Relaxed surfaces of Al5Ir10Be10Cu4Au16 (I4/m)

Miller indices refer to the conventional cell with roughly a = 6.5 Å, c = 29.2 Å. A slab's termination, or an adsorbate's site, needn't be the most stable one. Unless it was free, the lattice is the bulk crystal's, which may come from another functional.

A (001) slab (5 Al, 16 Au, 10 Be, 4 Cu and 10 Ir atoms), relaxed in r2SCAN:
45
Lattice="6.456 0 0 0 6.456 0 0 0 27.0341" pbc="T T F"
Au 2.574 1.305 7.197
Au 5.151 2.574 7.197
Au 1.305 3.882 7.197
Au 3.882 5.151 7.197
Cu 0 0 7.456
Au 4.518 0.736 9.209
Au 0.736 1.938 9.209
Cu 3.228 3.228 9.198
Au 5.72 4.518 9.209
Au 1.938 5.72 9.209
Be 0 0 10.742
Be 2.579 1.279 10.749
Be 5.177 2.579 10.749
Be 1.279 3.877 10.749
Be 3.877 5.177 10.749
Ir 3.228 3.228 11.913
Ir 4.518 0.648 11.979
Ir 0.648 1.938 11.979
Ir 5.808 4.518 11.979
Ir 1.938 5.808 11.979
Al 0 0 13.517
Al 2.589 1.306 13.517
Al 5.15 2.589 13.517
Al 1.306 3.867 13.517
Al 3.867 5.15 13.517
Ir 4.518 0.648 15.055
Ir 0.648 1.938 15.055
Ir 3.228 3.228 15.122
Ir 5.808 4.518 15.055
Ir 1.938 5.808 15.055
Be 0 0 16.292
Be 2.579 1.279 16.285
Be 5.177 2.579 16.285
Be 1.279 3.877 16.285
Be 3.877 5.177 16.285
Au 4.518 0.736 17.825
Au 0.736 1.938 17.825
Cu 3.228 3.228 17.836
Au 5.72 4.518 17.825
Au 1.938 5.72 17.825
Cu 0 0 19.578
Au 2.574 1.305 19.837
Au 5.151 2.574 19.837
Au 1.305 3.882 19.837
Au 3.882 5.151 19.837

A (001) slab with H added as an adsorbate (5 Al, 16 Au, 10 Be, 4 Cu, 1 H and 10 Ir atoms), relaxed in r2SCAN with the first 25 atoms held:
46
Lattice="6.456 0 0 0 6.456 0 0 0 27.0341" pbc="T T F"
Au 2.574 1.305 5.947
Au 5.151 2.574 5.947
Au 1.305 3.882 5.947
Au 3.882 5.151 5.947
Cu 0 0 6.206
Cu 3.228 3.228 7.948
Au 4.518 0.736 7.959
Au 0.736 1.938 7.959
Au 5.72 4.518 7.959
Au 1.938 5.72 7.959
Be 0 0 9.492
Be 2.579 1.279 9.499
Be 5.177 2.579 9.499
Be 1.279 3.877 9.499
Be 3.877 5.177 9.499
Ir 4.518 0.648 10.729
Ir 0.648 1.938 10.729
Ir 3.228 3.228 10.663
Ir 5.808 4.518 10.729
Ir 1.938 5.808 10.729
Al 0 0 12.267
Al 2.589 1.306 12.267
Al 5.15 2.589 12.267
Al 1.306 3.867 12.267
Al 3.867 5.15 12.267
Ir 4.516 0.649 13.806
Ir 0.649 1.936 13.81
Ir 5.808 4.518 13.811
Ir 1.939 5.806 13.801
Ir 3.229 3.229 13.86
Be 6.453 0.006 15.033
Be 2.578 1.281 15.029
Be 5.182 2.576 15.033
Be 1.284 3.884 15.046
Be 3.869 5.169 15.051
Au 4.505 0.699 16.566
Au 0.762 1.989 16.582
Cu 3.256 3.215 16.555
Au 5.703 4.522 16.599
Au 1.903 5.722 16.583
Cu 6.418 0.014 18.328
Au 2.599 1.318 18.557
Au 5.185 2.538 18.576
Au 1.28 3.885 18.686
Au 3.917 5.152 18.671
H 2.573 4.585 19.7

A (001) slab with H added as an adsorbate (5 Al, 16 Au, 10 Be, 4 Cu, 1 H and 10 Ir atoms), relaxed in r2SCAN with the first 25 atoms held:
46
Lattice="6.456 0 0 0 6.456 0 0 0 27.0341" pbc="T T F"
Au 2.574 1.305 5.947
Au 5.151 2.574 5.947
Au 1.305 3.882 5.947
Au 3.882 5.151 5.947
Cu 0 0 6.206
Cu 3.228 3.228 7.948
Au 4.518 0.736 7.959
Au 0.736 1.938 7.959
Au 5.72 4.518 7.959
Au 1.938 5.72 7.959
Be 0 0 9.492
Be 2.579 1.279 9.499
Be 5.177 2.579 9.499
Be 1.279 3.877 9.499
Be 3.877 5.177 9.499
Ir 4.518 0.648 10.729
Ir 0.648 1.938 10.729
Ir 3.228 3.228 10.663
Ir 5.808 4.518 10.729
Ir 1.938 5.808 10.729
Al 0 0 12.267
Al 2.589 1.306 12.267
Al 5.15 2.589 12.267
Al 1.306 3.867 12.267
Al 3.867 5.15 12.267
Ir 4.517 0.648 13.811
Ir 0.649 1.937 13.811
Ir 5.809 4.518 13.794
Ir 1.936 5.807 13.797
Ir 3.229 3.229 13.877
Be 2.584 1.284 15.035
Be 5.172 2.569 15.03
Be 1.277 3.877 15.049
Be 3.872 5.179 15.025
Be 0.009 0.001 15.053
Au 4.582 0.705 16.59
Au 0.749 1.97 16.605
Cu 3.187 3.243 16.597
Au 5.696 4.488 16.553
Au 1.938 5.739 16.564
Cu 0.006 6.397 18.457
Au 2.598 1.382 18.558
Au 5.144 2.572 18.592
Au 3.858 5.165 18.558
Au 1.248 3.909 18.703
H 0.658 5.278 19.576

A (001) slab with H added as an adsorbate (5 Al, 16 Au, 10 Be, 4 Cu, 1 H and 10 Ir atoms), relaxed in r2SCAN with the first 25 atoms held:
46
Lattice="6.456 0 0 0 6.456 0 0 0 27.0341" pbc="T T F"
Au 2.574 1.305 5.947
Au 5.151 2.574 5.947
Au 1.305 3.882 5.947
Au 3.882 5.151 5.947
Cu 0 0 6.206
Cu 3.228 3.228 7.948
Au 4.518 0.736 7.959
Au 0.736 1.938 7.959
Au 5.72 4.518 7.959
Au 1.938 5.72 7.959
Be 0 0 9.492
Be 2.579 1.279 9.499
Be 5.177 2.579 9.499
Be 1.279 3.877 9.499
Be 3.877 5.177 9.499
Ir 4.518 0.648 10.729
Ir 0.648 1.938 10.729
Ir 3.228 3.228 10.663
Ir 5.808 4.518 10.729
Ir 1.938 5.808 10.729
Al 0 0 12.267
Al 2.589 1.306 12.267
Al 5.15 2.589 12.267
Al 1.306 3.867 12.267
Al 3.867 5.15 12.267
Ir 4.517 0.649 13.796
Ir 0.649 1.939 13.796
Ir 5.807 4.517 13.796
Ir 1.939 5.807 13.796
Ir 3.228 3.228 13.89
Be 2.573 1.273 15.033
Be 5.183 2.573 15.033
Be 1.273 3.883 15.033
Be 3.883 5.183 15.033
Be 0 0 15.07
Au 4.528 0.716 16.574
Au 0.716 1.928 16.574
Cu 3.228 3.228 16.613
Au 5.74 4.528 16.574
Au 1.928 5.74 16.574
Cu 0 0 18.54
Au 2.57 1.299 18.577
Au 5.157 2.57 18.577
Au 1.299 3.886 18.577
Au 3.886 5.157 18.577
H 0 0 20.049

A (001) slab with O added as an adsorbate (5 Al, 16 Au, 10 Be, 4 Cu, 10 Ir and 1 O atoms), relaxed in r2SCAN with the first 25 atoms held:
46
Lattice="6.456 0 0 0 6.456 0 0 0 27.0341" pbc="T T F"
Au 2.574 1.305 5.947
Au 5.151 2.574 5.947
Au 1.305 3.882 5.947
Au 3.882 5.151 5.947
Cu 0 0 6.206
Cu 3.228 3.228 7.948
Au 4.518 0.736 7.959
Au 0.736 1.938 7.959
Au 5.72 4.518 7.959
Au 1.938 5.72 7.959
Be 0 0 9.492
Be 2.579 1.279 9.499
Be 5.177 2.579 9.499
Be 1.279 3.877 9.499
Be 3.877 5.177 9.499
Ir 4.518 0.648 10.729
Ir 0.648 1.938 10.729
Ir 3.228 3.228 10.663
Ir 5.808 4.518 10.729
Ir 1.938 5.808 10.729
Al 0 0 12.267
Al 2.589 1.306 12.267
Al 5.15 2.589 12.267
Al 1.306 3.867 12.267
Al 3.867 5.15 12.267
Ir 4.512 0.649 13.799
Ir 0.647 1.932 13.81
Ir 5.814 4.516 13.803
Ir 1.937 5.808 13.795
Ir 3.231 3.231 13.878
Be 6.441 0.018 15.038
Be 2.579 1.302 15.031
Be 5.176 2.571 15.036
Be 1.278 3.855 15.032
Be 3.893 5.164 15.029
Au 1.954 5.724 16.519
Au 4.531 0.708 16.554
Au 0.757 1.963 16.613
Cu 3.207 3.193 16.598
Au 5.749 4.508 16.563
Cu 6.217 0.095 18.489
Au 5.055 2.59 18.522
Au 2.564 1.263 18.643
Au 1.398 3.846 18.611
Au 3.948 5.17 18.559
O 1.248 5.899 19.349

A (001) slab with O added as an adsorbate (5 Al, 16 Au, 10 Be, 4 Cu, 10 Ir and 1 O atoms), relaxed in r2SCAN with the first 25 atoms held:
46
Lattice="6.456 0 0 0 6.456 0 0 0 27.0341" pbc="T T F"
Au 2.574 1.305 5.947
Au 5.151 2.574 5.947
Au 1.305 3.882 5.947
Au 3.882 5.151 5.947
Cu 0 0 6.206
Cu 3.228 3.228 7.948
Au 4.518 0.736 7.959
Au 0.736 1.938 7.959
Au 5.72 4.518 7.959
Au 1.938 5.72 7.959
Be 0 0 9.492
Be 2.579 1.279 9.499
Be 5.177 2.579 9.499
Be 1.279 3.877 9.499
Be 3.877 5.177 9.499
Ir 4.518 0.648 10.729
Ir 0.648 1.938 10.729
Ir 3.228 3.228 10.663
Ir 5.808 4.518 10.729
Ir 1.938 5.808 10.729
Al 0 0 12.267
Al 2.589 1.306 12.267
Al 5.15 2.589 12.267
Al 1.306 3.867 12.267
Al 3.867 5.15 12.267
Ir 4.517 0.653 13.801
Ir 0.653 1.939 13.801
Ir 5.803 4.517 13.801
Ir 1.939 5.803 13.801
Ir 3.228 3.228 13.873
Be 0 0 15.017
Be 2.573 1.276 15.031
Be 5.18 2.573 15.031
Be 1.276 3.883 15.031
Be 3.883 5.18 15.031
Au 4.497 0.75 16.552
Au 0.75 1.958 16.552
Cu 3.228 3.228 16.58
Au 5.706 4.497 16.552
Au 1.958 5.706 16.552
Cu 0 0 18.376
Au 2.354 1.077 18.631
Au 5.379 2.354 18.631
O 3.228 3.228 18.59
Au 1.077 4.102 18.631
Au 4.102 5.379 18.631
